Relaxed surfaces of LiCsS (P4/nmm)

Miller indices refer to the conventional cell with roughly a = 4.5 Å, c = 7.8 Å. A slab's termination, or an adsorbate's site, needn't be the most stable one. Unless it was free, the lattice is the bulk crystal's, which may come from another functional.

A (001) slab (4 Cs, 4 Li and 4 S atoms), relaxed in r2SCAN+rVV10:
12
Lattice="4.4425 0 0 0 4.4425 0 0 0 29.3969" pbc="T T F"
Cs 3.332 3.332 8.177
S 1.111 1.111 9.604
Li 3.332 1.111 10.842
Li 1.111 3.332 10.842
S 3.332 3.332 12.082
Cs 1.111 1.111 13.492
Cs 3.332 3.332 15.905
S 1.111 1.111 17.315
Li 3.332 1.111 18.555
Li 1.111 3.332 18.555
S 3.332 3.332 19.793
Cs 1.111 1.111 21.22

A (001) slab (6 Cs, 6 Li and 6 S atoms), relaxed in r2SCAN+rVV10 with the first 6 atoms held:
18
Lattice="4.4425 0 0 0 4.4425 0 0 0 37.1138" pbc="T T F"
Cs 3.332 3.332 15.907
S 1.111 1.111 17.317
Li 3.332 1.111 18.557
Li 1.111 3.332 18.557
S 3.332 3.332 19.797
Cs 1.111 1.111 21.207
Cs 3.332 3.332 8.177
S 1.111 1.111 9.604
Li 3.332 1.111 10.842
Li 1.111 3.332 10.842
S 3.332 3.332 12.082
Cs 1.111 1.111 13.492
Cs 3.332 3.332 23.622
S 1.111 1.111 25.032
Li 3.332 1.111 26.272
Li 1.111 3.332 26.272
S 3.332 3.332 27.51
Cs 1.111 1.111 28.937
